Relaxed structures from a DFT study of randomly placed H atoms on N sites in TaN (Fm-3m); 2.9 per 100 lattice sites, or 6% of the N sites

They can include metastable forms, forms that only their symmetry keeps from distorting, and reference structures, such as a clean host or a free molecule. Many lattices were held, and may come from another functional. Learned potentials proposed many of the starting structures, and made any amorphous part.

A periodic cell (6 H, 98 N and 104 Ta atoms), relaxed in PBEsol with the lattice free:
208
Lattice="10.9426 6.6171 -0.0058 -6.5472 8.7986 -6.5174 -4.365 6.5879 10.8479" pbc="T T T"
N -4.428 6.594 -4.403
Ta 0.07 8.72 -4.4
N -2.142 8.852 -4.385
N -4.228 10.933 -4.363
Ta -2.071 11.126 -4.361
Ta 2.289 11.174 -4.358
Ta -0.085 13.114 -4.398
N 2.095 13.35 -4.39
N 4.354 15.367 -4.381
Ta 2.107 15.523 -4.382
N 0.109 10.912 -4.301
Ta 4.283 13.13 -4.301
Ta -4.349 8.775 -4.198
N -0.037 4.462 -2.207
Ta -2.214 4.605 -2.18
N 2.027 6.475 -2.178
Ta -0.187 6.642 -2.157
H -2.203 6.654 -2.155
Ta -2.234 8.729 -2.159
Ta 2.259 8.68 -2.168
Ta -6.416 8.821 -2.16
N 0.012 8.83 -2.213
Ta 6.695 8.769 -2.191
N 4.465 8.899 -2.181
Ta -4.393 10.837 -2.191
N -2.249 10.928 -2.206
N 2.101 10.895 -2.203
N -6.577 11.033 -2.189
N 6.505 11.028 -2.171
N -4.352 13.108 -2.15
Ta -2.083 13.124 -2.226
Ta 2.27 13.123 -2.195
N 0.105 13.221 -2.21
N 4.453 13.279 -2.152
N 2.242 15.433 -2.209
Ta -4.325 6.661 -2.148
H -4.348 8.762 -2.138
Ta -0.08 11.016 -2.105
Ta 4.287 11.095 -2.131
Ta -0.01 15.401 -2.064
Ta 0.067 4.296 -0.052
Ta -2.192 6.589 -0.123
Ta -4.409 8.848 -0.065
N 6.434 8.916 -0.07
N -0.122 2.118 0.023
Ta 2.093 2.274 -0.007
N -2.139 4.341 0.039
Ta 4.453 4.292 -0.014
N 2.259 4.489 -0.026
N 6.665 4.545 -0.03
N 4.46 6.49 -0.001
N 8.837 6.5 0.003
N 0.022 6.609 0.047
N -4.41 6.676 0.045
Ta 2.256 6.702 -0.042
Ta 6.635 6.708 0.049
Ta 4.265 8.698 0.032
Ta 8.646 8.726 -0.032
Ta -0.077 8.931 -0.019
N 2.083 8.921 -0.008
Ta -6.469 10.878 -0.046
Ta -2.053 10.945 -0.04
N 4.483 10.859 -0.001
N -4.266 11.084 -0.003
Ta 2.322 11.107 -0.045
Ta 6.621 11.094 -0.004
N 0.138 11.167 0.023
N -6.572 13.117 0.04
Ta 4.34 13.086 0.003
N -2.218 13.178 -0.027
N 2.158 13.249 0.049
Ta -4.411 13.307 0.036
Ta -0.021 13.382 -0.009
N 4.282 15.3 0.01
Ta -2.043 15.425 -0.019
H 0.016 15.399 -0.014
Ta 2.042 15.392 -0.043
N -4.265 15.496 -0.019
Ta 0.023 17.42 -0.02
N 2.25 17.599 -0.004
N -2.25 8.757 0.07
N -8.747 13.131 2.008
Ta 0.017 15.4 2.019
N -0.059 4.382 2.115
N 4.289 4.557 2.137
N 2.166 6.484 2.134
N -2.174 6.698 2.103
Ta 4.335 6.763 2.145
N -4.318 8.653 2.148
N 0.062 8.736 2.143
Ta 2.268 8.681 2.148
Ta 6.63 8.706 2.08
N 8.848 8.905 2.13
Ta -0.099 10.914 2.13
N -2.278 11.131 2.1
N -6.524 11.178 2.062
Ta 4.337 11.161 2.129
Ta -4.361 15.269 2.145
N -6.556 15.511 2.054
Ta 0.117 2.176 2.167
Ta 2.13 4.312 2.171
Ta -4.311 6.447 2.196
Ta -2.146 8.918 2.244
N 4.449 8.984 2.171
Ta -4.421 10.854 2.191
N 2.133 10.92 2.151
N 6.51 10.87 2.171
N -4.401 13.036 2.173
N -0.006 13.166 2.175
Ta -2.23 13.307 2.179
N 4.439 13.384 2.159
N 2.233 15.4 2.151
N -2.172 15.525 2.185
Ta 4.433 15.569 2.179
N -4.255 17.473 2.198
N 0.105 17.603 2.195
Ta 2.29 17.616 2.215
Ta -2.081 17.726 2.198
Ta -0.003 19.824 2.183
Ta -2.233 4.456 2.262
N 6.494 6.502 2.256
Ta -0.02 6.579 2.298
Ta 2.226 13.183 2.278
Ta -6.56 13.322 2.274
Ta -6.591 10.957 4.226
Ta -8.62 13.216 4.232
Ta -10.832 15.334 4.235
Ta -6.57 15.264 4.244
N 0.014 15.435 4.248
H -2.161 4.376 4.306
Ta -0.052 4.434 4.312
Ta -2.131 6.543 4.334
Ta 2.049 6.545 4.33
N 4.284 6.504 4.319
H -0.033 6.575 4.336
N -4.389 6.692 4.326
Ta 0.031 8.629 4.341
Ta 4.413 8.693 4.312
N 6.566 8.847 4.293
Ta -4.3 8.919 4.348
N 2.226 8.855 4.342
Ta 8.728 8.951 4.312
Ta -2.206 10.901 4.269
N 0.008 10.932 4.321
N 4.429 10.929 4.311
N -4.407 11.134 4.333
Ta 2.205 11.136 4.336
Ta 6.67 11.063 4.332
N -2.04 13.067 4.346
H 2.213 13.216 4.332
Ta 4.291 13.183 4.32
Ta -4.263 13.308 4.32
N -4.406 15.543 4.3
N -6.624 17.463 4.32
Ta -2.051 19.692 4.263
N -2.135 8.693 4.421
Ta 0.167 13.224 4.365
Ta -2.228 15.279 4.36
Ta 2.241 15.293 4.351
N -8.697 15.443 4.449
N 4.449 15.367 4.377
N -2.267 17.471 4.351
N 2.135 17.573 4.378
Ta -4.427 17.723 4.366
Ta -0.092 17.653 4.403
N 0.154 19.804 4.387
N -6.431 13.089 4.472
Ta -2.181 4.408 6.348
Ta 0.034 6.546 6.381
N -6.428 10.991 6.441
N -2.056 11.133 6.445
Ta 2.233 13.213 6.392
Ta -4.338 6.402 6.456
N -2.16 6.656 6.547
N -4.444 8.648 6.526
N -0.093 8.726 6.509
N 4.344 8.854 6.507
N 6.634 10.797 6.526
Ta -4.248 10.881 6.485
Ta 0.133 10.918 6.502
N 2.332 11.045 6.511
Ta 4.51 11.085 6.488
N -4.349 13.102 6.502
N 0.046 13.107 6.546
Ta -2.156 13.329 6.531
N 4.433 13.259 6.527
Ta -0.073 15.299 6.457
N 2.083 15.434 6.514
N -2.187 15.574 6.53
Ta 2.333 17.633 6.536
Ta -2.262 8.924 6.568
Ta 2.101 8.866 6.552
Ta -6.567 13.196 6.639
Ta 4.289 15.419 6.577
N 0.123 17.501 6.556
N -4.421 6.64 8.589
Ta -2.216 10.865 8.618
N 4.329 11.172 8.64
N 2.118 13.159 8.649
Ta -2.206 6.498 8.746
N -2.056 8.653 8.703
Ta -4.261 8.849 8.716
Ta 0.114 8.899 8.671
Ta 2.15 10.892 8.665
N -0.036 11.113 8.674
Ta -0.124 13.297 8.708
Ta 4.311 13.395 8.714
N 4.513 15.62 8.698

A periodic cell (6 H, 98 N and 104 Ta atoms), relaxed in PBEsol with the lattice free:
208
Lattice="-10.8643 0.0095 -6.5123 -4.3423 8.8636 8.6642 4.3386 8.8819 -8.6845" pbc="T T T"
N -6.454 8.939 -13.104
Ta -4.242 8.833 -13.008
Ta -2.211 8.812 -10.959
Ta -4.386 6.822 -10.939
Ta -6.482 8.776 -10.929
Ta -4.388 11.26 -10.889
N -6.577 6.584 -10.789
N -8.633 8.994 -10.805
N -4.361 9.05 -10.792
N -0.032 9.025 -10.847
N -6.532 10.975 -10.771
N -4.33 6.606 -8.753
N -2.144 9.008 -8.761
Ta -8.59 4.402 -8.672
H -6.526 4.454 -8.682
N -8.675 6.618 -8.684
Ta -0.002 8.747 -8.676
N -6.515 8.813 -8.721
N 2.152 8.977 -8.673
N -4.299 10.985 -8.718
N -8.72 11.159 -8.723
Ta -2.119 11.231 -8.676
N -6.526 13.354 -8.7
Ta -8.678 13.507 -8.686
Ta -6.506 6.473 -8.644
Ta -2.157 6.764 -8.631
Ta -8.735 8.848 -8.638
Ta -4.308 8.81 -8.596
Ta -6.508 11.116 -8.566
Ta -8.705 15.581 -6.678
Ta -8.712 2.361 -6.555
Ta -2.145 4.32 -6.585
Ta -6.517 4.412 -6.624
N 2.194 6.652 -6.571
Ta -4.319 6.778 -6.553
Ta -2.226 8.749 -6.568
N -10.85 2.036 -6.514
N -6.539 2.196 -6.495
N -8.691 4.581 -6.463
N -4.326 4.569 -6.459
N -2.153 6.507 -6.476
N -6.533 6.745 -6.477
Ta -8.747 6.806 -6.474
Ta 0.002 6.799 -6.495
Ta -10.804 8.75 -6.528
N -8.652 8.991 -6.482
N -0.037 8.991 -6.493
Ta 2.171 8.99 -6.501
Ta -6.503 9.091 -6.546
N -10.739 10.953 -6.527
N -2.197 10.967 -6.517
Ta -8.529 11.149 -6.508
H -6.499 11.136 -6.493
H 2.157 11.063 -6.521
Ta -4.443 11.154 -6.525
Ta 0.078 11.158 -6.518
Ta -2.106 13.18 -6.5
Ta -6.523 13.272 -6.487
N -8.749 13.351 -6.522
N -4.302 13.397 -6.531
N -10.887 15.38 -6.481
N -6.475 15.499 -6.538
N -4.365 8.976 -6.413
Ta 2.192 11.146 -4.473
N -8.702 15.481 -4.493
N -8.732 2.133 -4.384
N -4.317 2.121 -4.388
Ta -0.061 4.294 -4.375
N -6.534 4.413 -4.392
N -10.865 4.533 -4.426
N -2.208 4.578 -4.409
N -4.38 6.53 -4.366
Ta -10.867 6.783 -4.398
Ta 2.103 6.8 -4.379
N -6.505 8.933 -4.376
N -10.924 9.027 -4.363
N -2.11 9.014 -4.394
Ta -10.964 11.242 -4.413
Ta -6.515 11.153 -4.408
Ta -0.097 13.185 -4.392
H -6.548 13.268 -4.355
Ta -6.548 15.437 -4.356
N -4.37 15.457 -4.375
Ta -6.51 2.047 -4.315
Ta -10.95 2.229 -4.334
Ta -8.718 4.319 -4.271
Ta -4.351 4.315 -4.263
N 2.124 4.589 -4.349
N -8.708 6.519 -4.302
N -0.054 6.496 -4.341
Ta -6.549 6.731 -4.284
Ta -2.211 6.784 -4.317
Ta 0.074 8.739 -4.308
Ta -8.727 8.765 -4.342
Ta -4.289 8.756 -4.257
N 0.051 10.946 -4.318
N -8.745 11.035 -4.331
N -4.3 11.019 -4.339
Ta -2.09 11.23 -4.346
Ta -8.602 13.289 -4.341
Ta -4.497 13.272 -4.345
N -10.815 13.433 -4.283
N -2.296 13.437 -4.344
Ta -10.829 15.613 -4.278
Ta -6.533 13.273 -2.298
Ta -4.406 2.347 -2.217
Ta -0.058 2.337 -2.165
Ta -10.787 4.311 -2.243
Ta -6.441 4.317 -2.171
Ta -2.116 4.296 -2.233
N -13.041 4.462 -2.165
N 0.073 4.585 -2.231
N -10.825 6.526 -2.217
Ta -4.311 6.813 -2.179
Ta 0.011 6.798 -2.19
Ta -10.805 8.743 -2.208
Ta -6.566 8.747 -2.195
Ta -2.267 8.756 -2.217
N -12.996 8.961 -2.216
N -0.082 9.009 -2.162
N -8.681 9.086 -2.213
N -10.844 11.003 -2.217
N -6.55 11.011 -2.187
N -2.25 10.951 -2.196
Ta -13 11.238 -2.198
Ta -8.689 11.283 -2.166
Ta -4.405 11.268 -2.161
Ta -2.139 13.191 -2.194
N 0.027 13.381 -2.188
N -8.712 13.485 -2.176
N -4.326 13.466 -2.169
N -2.061 15.375 -2.244
N -6.491 15.484 -2.161
Ta 0.134 15.561 -2.193
Ta -4.262 15.66 -2.2
N -6.572 2.108 -2.139
N -2.227 2.063 -2.09
N -8.613 4.626 -2.146
N -4.279 4.606 -2.129
N -6.474 6.514 -2.12
N -2.151 6.506 -2.136
Ta -13.031 6.682 -2.055
Ta -8.64 6.814 -2.127
N -4.425 9.058 -2.138
Ta -0.074 11.19 -2.135
Ta -10.883 13.26 -2.05
Ta 0.006 4.259 -0.094
Ta -8.672 8.749 -0.082
N -2.123 9.002 -0.053
N -6.616 13.452 -0.098
Ta -2.191 15.647 -0.118
Ta -0.04 17.576 -0.087
N -4.306 2.076 -0.032
Ta -8.732 4.301 -0.021
Ta -4.399 4.303 0.001
N -2.188 4.503 -0.023
N -6.569 4.581 0.011
N -8.789 6.522 0.006
N -4.368 6.526 -0.019
N -0.025 6.466 -0.043
H -13.033 6.633 -0.032
Ta -11.002 6.691 -0.031
Ta -6.577 6.781 0.033
Ta -13.037 8.732 -0.035
Ta -4.312 8.762 -0.015
N -10.857 8.937 0.021
N -6.499 9.03 -0.016
N -13.066 10.983 -0.043
N -8.678 10.995 -0.027
N -4.285 10.973 0.009
Ta -10.876 11.202 -0.015
Ta -6.473 11.232 0.047
Ta -2.089 11.201 -0.037
Ta -4.443 13.189 -0.003
Ta -0.082 13.172 0.017
Ta -8.81 13.268 -0.012
N -2.263 13.443 -0.026
N -4.345 15.39 -0.013
Ta -2.146 2.265 0.114
Ta -2.161 6.768 0.056
N -4.292 4.574 2.146
Ta -8.593 6.769 2.141
Ta -4.266 6.786 2.138
Ta -2.253 8.741 2.108
N -13.06 8.95 2.144
N -8.702 9 2.096
N -4.404 9.037 2.118
N -2.256 10.973 2.142
Ta -8.708 11.232 2.108
Ta -2.139 13.216 2.136
N -4.314 13.464 2.141
Ta -2.144 4.292 2.176
N -6.425 6.479 2.169
Ta -6.554 8.718 2.172
N -6.563 10.929 2.214
Ta -4.422 11.235 2.182
N -2.138 6.513 2.255
Ta -10.865 8.813 2.256
N -4.363 6.501 4.313
Ta -6.542 6.755 4.312
Ta -4.326 8.725 4.261
Ta -8.789 8.795 4.305
H -10.84 8.908 4.314
N -6.554 8.987 4.339
N -4.311 10.927 4.344
Ta -6.477 11.2 4.389
N -4.358 8.957 6.433
Ta -6.549 8.727 6.508

A periodic cell (6 H, 98 N and 104 Ta atoms), relaxed in PBEsol with the lattice free:
208
Lattice="0.0003 -8.7035 8.6972 -4.4318 8.6703 8.6639 -13.3066 -2.17 -2.1686" pbc="T T T"
N -8.745 -2.198 -0.039
Ta -13.466 -0.072 -0.019
N -11.265 -0.007 0.017
N -13.173 -2.238 0.077
Ta -10.969 -2.149 0.059
Ta -0.125 -0.065 0.055
Ta -11 -4.359 2.12
N -13.305 -4.332 2.139
Ta -9.01 -2.179 2.147
N -6.755 -2.198 2.136
N -8.708 -0.041 2.126
N -4.276 -0.003 2.14
Ta -2.088 0.086 2.093
N -8.734 -4.312 2.229
N -11.251 -2.181 2.217
N -2.292 -2.119 2.202
Ta -6.486 -0.056 2.191
Ta -10.977 -0.001 2.178
N -13.289 0.051 2.168
Ta -8.994 2.105 2.205
N -6.747 2.157 2.159
Ta -4.474 -2.161 2.31
Ta -13.447 -2.121 2.257
Ta -4.503 2.14 2.293
N -8.929 -6.531 4.325
N -2.252 -4.455 4.309
N -11.171 -4.368 4.311
Ta -6.515 -2.173 4.324
N -8.72 -2.143 4.322
N -11.244 -0.052 4.343
N -2.292 -0.05 4.295
Ta -9.006 0.027 4.278
N -6.792 -0.004 4.326
N -13.186 2.074 4.307
Ta -10.966 2.11 4.348
Ta -2.336 2.147 4.339
H -4.383 2.183 4.321
Ta -4.483 4.19 4.335
H -13.333 -6.554 4.378
Ta -11.317 -6.537 4.357
Ta -13.347 -4.499 4.36
N -6.699 -4.368 4.405
Ta -8.974 -4.322 4.391
Ta -4.446 -4.22 4.354
N -13.161 -2.306 4.371
Ta -10.943 -2.212 4.367
H -4.361 -2.192 4.374
Ta -2.325 -2.231 4.387
Ta -13.431 -0.113 4.355
Ta -4.447 -0.023 4.35
Ta -15.407 2.246 4.366
N -8.727 2.19 4.38
Ta -6.514 2.154 4.351
Ta -13.446 4.253 4.378
N -11.254 4.254 4.394
N -2.316 4.314 4.352
Ta -0.06 -4.358 4.508
Ta -13.388 -6.534 6.415
N -6.781 -6.472 6.441
Ta -4.483 -2.167 6.411
N -8.703 -0.042 6.438
Ta -4.477 2.13 6.376
Ta -15.384 4.299 6.413
N -13.185 -8.748 6.529
Ta -10.949 -8.725 6.548
N -8.69 -8.639 6.531
N -11.195 -6.549 6.519
Ta -8.985 -6.496 6.542
N -2.311 -6.536 6.534
Ta -0.084 -6.409 6.531
Ta -10.966 -4.359 6.512
N -8.729 -4.351 6.5
N -4.339 -4.381 6.535
Ta -2.102 -4.33 6.505
N -11.233 -2.175 6.481
Ta -8.983 -2.202 6.498
N -6.733 -2.168 6.544
Ta -13.434 -2.098 6.482
Ta -15.395 -0.061 6.492
Ta -10.967 0.007 6.525
Ta -6.489 -0.024 6.459
N -13.172 0.069 6.546
Ta -2.083 0.07 6.517
N -15.647 2.119 6.536
N -6.739 2.142 6.529
N -11.218 2.206 6.497
Ta -13.422 2.253 6.48
N -2.319 2.251 6.512
N -8.729 4.272 6.453
Ta -6.513 4.312 6.503
N -4.306 4.33 6.528
Ta -10.962 4.41 6.514
N -15.656 6.469 6.539
N -6.795 6.472 6.473
Ta -6.487 -8.608 6.605
Ta -4.556 -6.6 6.561
N -13.197 -4.315 6.555
N -2.263 -2.126 6.567
N -4.265 -0.019 6.551
Ta -8.981 2.123 6.554
N -13.166 4.414 6.552
Ta -8.995 6.428 6.574
Ta -6.547 -4.323 6.657
N -2.344 -8.683 8.566
N -13.183 -6.595 8.624
N -13.141 -2.267 8.628
Ta -10.961 -2.226 8.595
N -4.367 -2.182 8.645
Ta -8.977 0.065 8.601
N -13.168 2.093 8.629
Ta -10.958 2.113 8.635
N -4.282 2.16 8.572
Ta -8.998 4.332 8.636
N -15.652 4.357 8.598
N -6.793 4.379 8.636
N -4.277 6.446 8.616
Ta -10.953 6.521 8.613
Ta -8.995 -8.726 8.671
Ta -4.539 -8.744 8.651
N -6.776 -8.63 8.745
Ta -10.968 -6.566 8.674
Ta -2.123 -6.552 8.729
N -8.775 -6.529 8.733
Ta -6.618 -6.396 8.665
Ta -13.418 -4.43 8.738
N -11.094 -4.393 8.732
Ta -4.568 -4.361 8.705
N -2.333 -4.403 8.695
Ta -8.726 -4.334 8.655
H -6.66 -4.328 8.713
Ta -2.106 -2.256 8.718
Ta -15.369 -2.141 8.702
N -8.802 -2.125 8.685
Ta -13.404 -0.09 8.731
N -11.198 -0.067 8.729
N -2.344 -0.073 8.697
N -15.666 0.014 8.656
N -6.756 -0.005 8.65
Ta -4.549 0.023 8.724
Ta -15.411 2.186 8.7
N -8.704 2.199 8.723
Ta -6.501 2.202 8.713
Ta -13.424 4.28 8.725
N -11.222 4.32 8.682
Ta -4.541 4.291 8.711
Ta -6.524 6.55 8.689
N -4.365 -6.544 8.773
Ta -6.634 -2.225 8.761
N -8.72 6.475 8.776
Ta -4.542 6.439 10.745
Ta -13.425 -6.447 10.818
Ta -15.402 -4.389 10.828
N -8.8 -4.434 10.807
Ta -6.61 -4.318 10.822
Ta -13.397 -2.119 10.775
N -11.064 -2.135 10.819
Ta -15.403 -0.056 10.827
N -8.836 -0.066 10.793
Ta -13.461 2.228 10.772
N -11.275 2.245 10.77
Ta -4.576 2.159 10.776
N -8.734 4.307 10.825
Ta -6.538 4.34 10.782
N -11.224 -6.532 10.853
N -2.345 -6.437 10.875
N -13.172 -4.275 10.905
N -4.338 -4.348 10.861
Ta -2.093 -4.276 10.882
N -15.64 -2.223 10.879
Ta -8.753 -2.234 10.869
H -6.699 -2.215 10.855
Ta -4.58 -2.154 10.87
N -2.365 -2.122 10.861
Ta -6.651 -0.079 10.862
N -4.313 -0.002 10.865
N -13.183 0.055 10.905
Ta -10.991 0.125 10.906
N -15.64 2.126 10.864
Ta -9.027 2.121 10.891
N -6.814 2.131 10.851
Ta -10.925 4.342 10.855
N -4.323 4.296 10.94
Ta -10.972 -4.35 10.965
N -13.188 -2.273 12.945
Ta -11.03 2.11 12.913
Ta -9.007 -4.358 12.964
N -6.753 -4.365 13.024
N -15.689 -4.303 12.966
Ta -11.007 -2.294 13.012
N -4.364 -2.266 13.037
Ta -6.65 -2.174 12.962
H -6.691 -0.062 12.969
Ta -4.577 -0.054 12.999
N -15.599 -0.013 13.027
Ta -8.726 -0.003 13.008
Ta -6.616 1.991 13
N -4.377 2.126 12.979
Ta -15.39 -2.161 13.056
N -8.836 -2.174 13.077
Ta -13.381 -0.089 13.062
N -11.06 -0.081 13.071
N -8.835 2.231 13.055
Ta -6.593 -0.062 15.016
Ta -13.414 -2.126 15.123
Ta -4.58 -2.183 15.197
N -11.226 -2.108 15.16
N -8.745 -0.115 15.166
N -4.355 0.019 15.203
